Relaxed point defects in La2Pd3O9 (I23)

Each is one defect in a periodic cell, named by the atoms that it adds and removes. Nearby atoms may have rearranged, and its site needn't be the most stable one. Unless it was free, the lattice is the bulk crystal's, which may come from another functional.

N in place of one O atom (La16NO71Pd24, charge -1), loosely relaxed in r2SCAN:
112
Lattice="-9.0718 -9.0718 0 -9.0718 0 -9.0718 0 -9.0718 -9.0718" pbc="T T T"
O -13.63 -13.662 -16.67
La -16.437 -16.346 -16.357
La -10.837 -10.783 -16.406
O -6.535 -9.365 -15.217
O -11.703 -8.794 -15.187
O -9.116 -9.076 -15.071
O -10.7 -11.02 -13.866
O -7.523 -7.117 -13.875
O -13.667 -16.673 -13.615
O -16.704 -13.611 -13.607
O -10.567 -13.608 -13.607
Pd -9.117 -12.195 -13.595
O -13.669 -10.535 -13.603
Pd -10.528 -9.066 -13.601
Pd -7.7 -9.08 -13.614
Pd -9.105 -5.944 -13.606
O -7.532 -11.024 -13.315
O -10.693 -7.107 -13.349
O -9.105 -9.063 -12.161
Pd -4.587 -9.072 -12.195
Pd -13.65 -9.038 -12.219
O -11.7 -9.317 -12.013
O -6.538 -8.797 -12.022
La -6.28 -6.266 -11.88
La -11.935 -11.851 -11.824
O -8.835 -15.213 -11.666
O -8.808 -6.095 -11.656
O -9.385 -2.934 -11.662
O -9.381 -12.039 -11.641
O -13.364 -7.422 -11.1
O -4.875 -10.656 -11.013
O -13.951 -10.583 -10.988
O -4.294 -7.477 -11.035
La -16.436 -10.869 -10.858
La -10.837 -16.438 -10.807
La -7.4 -10.795 -10.766
La -10.818 -7.235 -10.825
O -11.039 -13.944 -10.677
O -7.139 -13.337 -10.658
O -7.132 -4.247 -10.669
O -11.036 -4.747 -10.639
Pd -9.093 -13.634 -10.489
O -13.628 -13.55 -10.548
Pd -9.087 -4.507 -10.488
O -11.884 -11.714 -9.407
O -15.321 -6.575 -9.39
O -6.135 -6.449 -9.357
O -3.003 -11.627 -9.347
Pd -13.644 -7.668 -9.165
O -9.103 -15.093 -9.064
Pd -5.973 -13.661 -9.079
Pd -12.191 -13.629 -9.102
O -9.05 -12.197 -9.059
Pd -4.588 -10.484 -9.064
N -12.302 -9.072 -9.111
O -6.08 -9.071 -9.071
O -3.134 -9.073 -9.073
Pd -4.587 -7.66 -9.081
O -9.052 -5.952 -9.082
Pd -5.971 -4.481 -9.067
O -9.105 -3.055 -9.077
Pd -13.64 -10.462 -8.991
O -11.007 -9.07 -9.043
Pd -12.193 -4.519 -9.043
O -6.138 -11.693 -8.788
O -15.312 -11.566 -8.76
O -3.001 -6.521 -8.795
O -11.893 -6.436 -8.743
Pd -9.086 -13.641 -7.653
Pd -9.094 -4.512 -7.652
O -4.542 -4.489 -7.634
O -7.131 -13.898 -7.475
O -11.037 -13.404 -7.504
O -7.137 -4.805 -7.487
O -11.043 -4.209 -7.466
La -7.4 -7.347 -7.378
La -10.822 -10.921 -7.312
O -13.945 -7.56 -7.17
O -13.361 -10.71 -7.052
O -4.294 -10.666 -7.11
O -4.875 -7.486 -7.132
O -9.387 -15.213 -6.478
O -8.806 -12.054 -6.484
O -9.383 -6.107 -6.5
O -8.834 -2.933 -6.477
La -6.279 -11.878 -6.266
La -11.936 -6.295 -6.318
La -2.875 -6.289 -6.27
La -6.304 -2.81 -6.252
O -6.537 -9.349 -6.124
O -11.699 -8.825 -6.132
O -9.104 -9.084 -5.983
Pd -4.587 -9.069 -5.952
Pd -13.648 -9.102 -5.928
O -10.688 -11.037 -4.791
O -7.537 -7.124 -4.832
O -4.584 -7.558 -4.587
Pd -9.102 -12.203 -4.534
Pd -10.528 -9.077 -4.545
Pd -7.7 -9.069 -4.532
Pd -9.12 -5.951 -4.547
O -7.656 -4.538 -4.535
O -1.493 -4.535 -4.534
O -4.583 -1.511 -4.49
O -7.519 -11.031 -4.269
O -10.703 -7.124 -4.279
O -9.117 -9.071 -3.077
O -11.703 -9.348 -2.96
O -6.537 -8.778 -2.929
La -6.31 -6.257 -2.828
La -2.872 -2.783 -2.799
O -4.544 -4.579 -1.44

N in place of one O atom (La16NO71Pd24, charge +1), loosely relaxed in r2SCAN:
112
Lattice="-9.0718 -9.0718 0 -9.0718 0 -9.0718 0 -9.0718 -9.0718" pbc="T T T"
O -13.632 -13.656 -16.678
La -10.843 -10.789 -16.401
La -16.486 -16.348 -16.35
O -6.536 -9.355 -15.228
O -11.702 -8.797 -15.184
O -9.122 -9.071 -15.063
O -10.692 -11.018 -13.865
O -7.516 -7.115 -13.883
O -13.653 -16.685 -13.625
O -16.704 -13.612 -13.607
O -10.569 -13.608 -13.604
Pd -9.11 -12.196 -13.597
O -13.65 -10.527 -13.599
Pd -10.528 -9.067 -13.597
Pd -7.697 -9.075 -13.616
Pd -9.097 -5.944 -13.614
O -10.69 -7.105 -13.357
O -7.529 -11.022 -13.321
Pd -13.65 -9.058 -12.198
Pd -4.583 -9.066 -12.197
O -9.101 -9.05 -12.161
O -11.696 -9.32 -11.993
O -6.534 -8.791 -12.028
La -11.908 -11.886 -11.87
La -6.274 -6.258 -11.883
O -8.836 -15.212 -11.663
O -8.789 -6.082 -11.666
O -9.393 -2.939 -11.66
O -9.38 -12.038 -11.642
O -13.373 -7.451 -11.065
O -4.868 -10.652 -11.025
O -13.943 -10.624 -10.997
O -4.299 -7.481 -11.029
La -16.49 -10.864 -10.872
La -10.767 -7.19 -10.893
La -10.842 -16.434 -10.803
La -7.39 -10.797 -10.779
O -11.047 -13.924 -10.669
O -7.144 -13.352 -10.656
O -7.137 -4.24 -10.666
O -11.042 -4.75 -10.645
Pd -9.098 -13.632 -10.488
O -13.627 -13.55 -10.537
Pd -9.088 -4.505 -10.483
O -11.927 -11.687 -9.374
O -15.279 -6.598 -9.356
O -6.139 -6.433 -9.351
O -3.001 -11.641 -9.343
O -9.104 -15.092 -9.066
Pd -5.978 -13.666 -9.077
Pd -12.205 -13.614 -9.091
O -9.076 -12.194 -9.057
Pd -4.586 -10.488 -9.071
N -12.31 -9.069 -9.09
O -6.058 -9.07 -9.075
O -3.148 -9.068 -9.073
Pd -13.618 -7.694 -9.119
Pd -4.59 -7.65 -9.077
O -9.08 -5.958 -9.083
Pd -12.207 -4.526 -9.052
Pd -5.974 -4.473 -9.071
O -9.105 -3.059 -9.074
Pd -13.617 -10.448 -9.048
O -11.059 -9.046 -9.009
O -6.138 -11.704 -8.8
O -15.278 -11.541 -8.799
O -11.947 -6.453 -8.779
O -3.006 -6.498 -8.799
Pd -9.089 -13.643 -7.658
Pd -9.1 -4.516 -7.652
O -4.555 -4.482 -7.636
O -7.138 -13.906 -7.48
O -11.043 -13.401 -7.495
O -7.144 -4.79 -7.494
O -11.051 -4.228 -7.47
La -7.391 -7.342 -7.367
La -10.771 -10.961 -7.238
O -13.94 -7.529 -7.165
O -13.367 -10.682 -7.098
O -4.299 -10.66 -7.12
O -4.87 -7.488 -7.122
O -9.396 -15.209 -6.48
O -8.786 -12.069 -6.474
O -9.385 -6.109 -6.498
O -8.834 -2.937 -6.479
La -6.268 -11.891 -6.268
La -11.912 -6.266 -6.277
La -2.87 -6.289 -6.274
La -6.317 -2.809 -6.255
O -6.534 -9.356 -6.124
O -11.695 -8.823 -6.144
Pd -13.65 -9.086 -5.954
O -9.104 -9.101 -5.983
Pd -4.584 -9.075 -5.952
O -10.684 -11.041 -4.779
O -7.536 -7.129 -4.828
Pd -9.093 -12.206 -4.526
Pd -10.529 -9.078 -4.543
Pd -7.696 -9.077 -4.534
O -4.582 -7.617 -4.544
Pd -9.116 -5.953 -4.544
O -7.656 -4.54 -4.536
O -1.483 -4.536 -4.531
O -4.582 -1.452 -4.535
O -7.509 -11.036 -4.266
O -10.699 -7.127 -4.276
O -9.118 -9.082 -3.083
O -11.702 -9.346 -2.958
O -6.536 -8.792 -2.925
La -6.325 -6.258 -2.828
La -2.866 -2.786 -2.793
O -4.554 -4.578 -1.436

N in place of one O atom (La16NO71Pd24, charge +3), loosely relaxed in r2SCAN:
112
Lattice="-9.0718 -9.0718 0 -9.0718 0 -9.0718 0 -9.0718 -9.0718" pbc="T T T"
O -13.649 -13.665 -16.692
La -10.834 -10.784 -16.414
La -16.497 -16.342 -16.323
O -6.523 -9.366 -15.238
O -11.696 -8.797 -15.197
O -9.11 -9.064 -15.072
O -10.692 -11.017 -13.887
O -7.506 -7.114 -13.887
O -13.639 -16.703 -13.638
O -16.696 -13.611 -13.608
O -10.575 -13.609 -13.609
Pd -9.117 -12.194 -13.605
O -13.64 -10.513 -13.582
Pd -10.52 -9.068 -13.618
Pd -7.687 -9.073 -13.626
Pd -9.087 -5.939 -13.622
O -10.676 -7.108 -13.378
O -7.535 -11.022 -13.328
Pd -4.578 -9.068 -12.197
Pd -13.639 -9.048 -12.187
O -9.093 -9.043 -12.178
O -11.686 -9.326 -12.008
O -6.526 -8.792 -12.036
La -11.914 -11.888 -11.935
La -6.277 -6.254 -11.885
O -8.84 -15.196 -11.659
O -9.398 -12.031 -11.652
O -8.785 -6.08 -11.674
O -9.391 -2.953 -11.659
O -13.344 -7.414 -11.077
O -4.865 -10.654 -11.023
O -13.93 -10.611 -10.977
O -4.303 -7.482 -11.031
La -10.733 -7.221 -10.952
La -16.501 -10.87 -10.891
La -10.839 -16.434 -10.801
La -7.396 -10.785 -10.807
O -11.069 -13.905 -10.664
O -7.163 -13.342 -10.657
O -11.062 -4.767 -10.66
O -7.161 -4.246 -10.654
O -13.651 -13.552 -10.523
Pd -9.119 -13.62 -10.492
Pd -9.11 -4.516 -10.48
O -11.943 -11.676 -9.369
O -6.159 -6.446 -9.353
O -3.008 -11.672 -9.337
O -15.241 -6.593 -9.347
O -9.115 -15.072 -9.075
Pd -12.234 -13.597 -9.078
Pd -5.997 -13.646 -9.078
O -9.127 -12.188 -9.068
Pd -4.587 -10.502 -9.066
N -12.299 -9.067 -9.079
O -6.022 -9.069 -9.071
O -3.157 -9.069 -9.075
Pd -13.574 -7.638 -9.131
Pd -4.587 -7.64 -9.08
O -9.132 -5.955 -9.078
Pd -12.231 -4.55 -9.063
Pd -6 -4.494 -9.066
O -9.117 -3.073 -9.071
Pd -13.57 -10.506 -9.028
O -11.051 -9.049 -9.032
O -6.156 -11.696 -8.795
O -15.236 -11.549 -8.799
O -11.94 -6.468 -8.785
O -3.009 -6.47 -8.801
Pd -9.11 -13.631 -7.665
Pd -9.117 -4.527 -7.653
O -4.576 -4.496 -7.65
O -7.161 -13.892 -7.497
O -11.062 -13.379 -7.486
O -7.163 -4.803 -7.486
O -11.068 -4.242 -7.474
La -7.39 -7.36 -7.339
La -10.732 -10.927 -7.193
O -13.93 -7.538 -7.179
O -13.335 -10.722 -7.079
O -4.299 -10.665 -7.115
O -4.862 -7.489 -7.124
O -9.393 -15.194 -6.487
O -8.783 -12.07 -6.47
O -9.395 -6.119 -6.492
O -8.835 -2.952 -6.484
La -6.272 -11.892 -6.256
La -2.862 -6.291 -6.26
La -11.912 -6.262 -6.212
La -6.328 -2.826 -6.23
O -6.526 -9.355 -6.11
O -11.684 -8.816 -6.136
Pd -13.637 -9.095 -5.962
O -9.094 -9.106 -5.965
Pd -4.577 -9.077 -5.95
O -10.674 -11.038 -4.766
O -7.538 -7.128 -4.817
Pd -9.085 -12.209 -4.522
Pd -10.521 -9.077 -4.528
Pd -7.687 -9.077 -4.519
O -4.577 -7.627 -4.541
Pd -9.117 -5.953 -4.539
O -7.662 -4.539 -4.536
O -1.468 -4.537 -4.536
O -4.576 -1.442 -4.536
O -7.503 -11.034 -4.258
O -10.694 -7.129 -4.258
O -9.111 -9.085 -3.072
O -11.698 -9.344 -2.95
O -6.525 -8.781 -2.909
La -6.335 -6.247 -2.849
La -2.858 -2.779 -2.807
O -4.57 -4.566 -1.413

N in place of one O atom (La16NO71Pd24, atomic moments summing to 0.8 μB), loosely relaxed in r2SCAN:
112
Lattice="-9.0718 -9.0718 0 -9.0718 0 -9.0718 0 -9.0718 -9.0718" pbc="T T T"
O -13.638 -13.656 -16.674
La -16.462 -16.344 -16.354
La -10.838 -10.795 -16.413
O -6.522 -9.353 -15.234
O -11.697 -8.799 -15.2
O -9.108 -9.071 -15.082
O -10.688 -11.023 -13.881
O -7.517 -7.117 -13.879
O -13.651 -16.685 -13.614
O -16.704 -13.614 -13.605
O -10.562 -13.61 -13.607
Pd -9.104 -12.197 -13.605
O -13.649 -10.535 -13.612
Pd -10.52 -9.07 -13.616
Pd -7.689 -9.08 -13.626
Pd -9.101 -5.947 -13.609
O -10.688 -7.112 -13.356
O -7.519 -11.027 -13.333
Pd -13.637 -9.059 -12.209
O -9.095 -9.067 -12.178
Pd -4.582 -9.075 -12.197
O -11.684 -9.33 -12.022
O -6.533 -8.801 -12.031
La -11.907 -11.874 -11.86
La -6.282 -6.265 -11.879
O -8.834 -15.215 -11.659
O -8.801 -6.099 -11.661
O -9.392 -2.944 -11.662
O -9.375 -12.04 -11.648
O -13.357 -7.464 -11.061
O -4.871 -10.662 -11.027
O -13.929 -10.618 -11.011
O -4.302 -7.487 -11.029
La -16.464 -10.878 -10.864
La -10.785 -7.246 -10.85
La -10.841 -16.434 -10.803
La -7.395 -10.801 -10.782
O -11.052 -13.929 -10.672
O -7.149 -13.352 -10.653
O -7.145 -4.251 -10.668
O -11.05 -4.765 -10.647
O -13.636 -13.563 -10.545
Pd -9.102 -13.634 -10.488
Pd -9.099 -4.517 -10.488
O -11.945 -11.703 -9.387
O -3.003 -11.641 -9.352
O -15.311 -6.601 -9.354
O -6.141 -6.443 -9.348
N -12.22 -9.073 -9.174
O -9.118 -15.089 -9.064
Pd -5.984 -13.67 -9.073
Pd -12.212 -13.622 -9.095
O -9.079 -12.193 -9.06
Pd -4.589 -10.491 -9.075
Pd -13.616 -10.443 -9.063
O -6.069 -9.075 -9.075
O -3.147 -9.075 -9.077
Pd -13.617 -7.698 -9.114
Pd -4.591 -7.659 -9.077
O -9.082 -5.962 -9.08
Pd -12.213 -4.529 -9.055
Pd -5.981 -4.478 -9.073
O -9.118 -3.065 -9.079
O -10.934 -9.069 -9.011
O -6.143 -11.704 -8.801
O -15.304 -11.543 -8.788
O -11.961 -6.451 -8.771
O -3.005 -6.512 -8.796
Pd -9.097 -13.638 -7.655
Pd -9.1 -4.518 -7.654
O -4.56 -4.485 -7.634
O -7.144 -13.9 -7.476
O -11.05 -13.396 -7.5
O -7.146 -4.795 -7.493
O -11.054 -4.23 -7.474
La -7.397 -7.347 -7.364
La -10.787 -10.92 -7.285
O -13.918 -7.539 -7.159
O -13.343 -10.661 -7.115
O -4.299 -10.665 -7.124
O -4.871 -7.489 -7.126
O -9.393 -15.209 -6.479
O -8.796 -12.058 -6.48
O -9.377 -6.11 -6.494
O -8.829 -2.938 -6.484
La -6.275 -11.886 -6.27
La -11.91 -6.28 -6.29
La -2.866 -6.29 -6.272
La -6.296 -2.795 -6.283
O -6.531 -9.353 -6.119
O -11.684 -8.815 -6.128
O -9.093 -9.087 -5.971
Pd -4.58 -9.076 -5.956
Pd -13.634 -9.086 -5.949
O -10.682 -11.038 -4.786
O -7.525 -7.127 -4.817
O -4.571 -7.608 -4.559
Pd -9.097 -12.206 -4.532
Pd -10.52 -9.079 -4.535
Pd -7.689 -9.075 -4.524
Pd -9.108 -5.955 -4.539
O -7.652 -4.542 -4.534
O -1.487 -4.538 -4.534
O -4.571 -1.468 -4.53
O -7.511 -11.037 -4.267
O -10.694 -7.127 -4.268
O -9.109 -9.082 -3.07
O -11.698 -9.351 -2.954
O -6.524 -8.798 -2.917
La -6.306 -6.274 -2.8
La -2.861 -2.792 -2.801
O -4.564 -4.587 -1.44

N in place of one O atom (La16NO71Pd24, charge +2, atomic moments summing to 0.9 μB), loosely relaxed in r2SCAN:
112
Lattice="-9.0718 -9.0718 0 -9.0718 0 -9.0718 0 -9.0718 -9.0718" pbc="T T T"
O -13.642 -13.661 -16.686
La -10.837 -10.788 -16.411
La -16.492 -16.338 -16.334
O -6.529 -9.359 -15.236
O -11.699 -8.798 -15.192
O -9.116 -9.067 -15.069
O -10.693 -11.017 -13.881
O -7.511 -7.114 -13.885
O -13.647 -16.692 -13.632
O -16.699 -13.611 -13.608
O -10.574 -13.608 -13.607
Pd -9.114 -12.192 -13.603
O -13.646 -10.519 -13.589
Pd -10.524 -9.068 -13.611
Pd -7.691 -9.074 -13.623
Pd -9.092 -5.939 -13.619
O -10.682 -7.106 -13.37
O -7.532 -11.022 -13.326
Pd -13.643 -9.052 -12.19
Pd -4.581 -9.067 -12.197
O -9.097 -9.046 -12.17
O -11.689 -9.326 -12.002
O -6.531 -8.792 -12.033
La -11.909 -11.889 -11.914
La -6.276 -6.259 -11.884
O -8.837 -15.202 -11.66
O -8.786 -6.083 -11.671
O -9.393 -2.948 -11.659
O -9.39 -12.033 -11.649
O -13.353 -7.429 -11.073
O -4.866 -10.653 -11.024
O -13.934 -10.619 -10.985
O -4.3 -7.48 -11.03
La -16.497 -10.874 -10.884
La -10.741 -7.212 -10.931
La -10.839 -16.433 -10.799
La -7.391 -10.792 -10.795
O -11.06 -13.91 -10.669
O -7.155 -13.345 -10.657
O -11.055 -4.765 -10.653
O -7.151 -4.246 -10.661
Pd -9.109 -13.624 -10.488
O -13.64 -13.55 -10.53
Pd -9.101 -4.514 -10.481
O -11.937 -11.677 -9.37
O -15.252 -6.596 -9.351
O -6.148 -6.44 -9.35
O -3.006 -11.662 -9.339
O -9.108 -15.081 -9.07
Pd -5.991 -13.654 -9.077
Pd -12.221 -13.602 -9.085
O -9.108 -12.185 -9.063
Pd -4.587 -10.495 -9.069
N -12.301 -9.069 -9.084
O -6.04 -9.071 -9.073
O -3.151 -9.07 -9.074
Pd -13.587 -7.657 -9.128
Pd -4.588 -7.647 -9.078
O -9.111 -5.963 -9.08
Pd -12.223 -4.541 -9.059
Pd -5.992 -4.485 -9.07
O -9.11 -3.068 -9.074
Pd -13.587 -10.484 -9.036
O -11.051 -9.055 -9.019
O -6.148 -11.7 -8.798
O -15.253 -11.543 -8.797
O -11.944 -6.465 -8.782
O -3.009 -6.48 -8.803
Pd -9.102 -13.634 -7.663
Pd -9.11 -4.523 -7.655
O -4.567 -4.492 -7.646
O -7.151 -13.896 -7.488
O -11.056 -13.387 -7.49
O -7.155 -4.798 -7.49
O -11.062 -4.24 -7.473
La -7.392 -7.351 -7.352
La -10.746 -10.943 -7.204
O -13.929 -7.531 -7.174
O -13.348 -10.703 -7.086
O -4.299 -10.663 -7.117
O -4.867 -7.488 -7.123
O -9.396 -15.2 -6.484
O -8.784 -12.067 -6.471
O -9.392 -6.113 -6.494
O -8.835 -2.945 -6.483
La -6.273 -11.887 -6.264
La -2.867 -6.29 -6.27
La -11.909 -6.264 -6.232
La -6.323 -2.819 -6.241
O -6.531 -9.354 -6.114
O -11.688 -8.818 -6.137
Pd -13.642 -9.089 -5.957
O -9.099 -9.102 -5.973
Pd -4.581 -9.076 -5.953
O -10.677 -11.039 -4.768
O -7.537 -7.127 -4.821
Pd -9.089 -12.21 -4.523
Pd -10.524 -9.077 -4.531
Pd -7.693 -9.076 -4.524
O -4.58 -7.623 -4.542
Pd -9.117 -5.955 -4.54
O -7.661 -4.539 -4.535
O -1.477 -4.536 -4.534
O -4.58 -1.448 -4.536
O -7.507 -11.035 -4.261
O -10.697 -7.128 -4.262
O -9.114 -9.083 -3.074
O -11.7 -9.345 -2.951
O -6.53 -8.786 -2.914
La -6.331 -6.25 -2.84
La -2.862 -2.783 -2.799
O -4.565 -4.571 -1.425
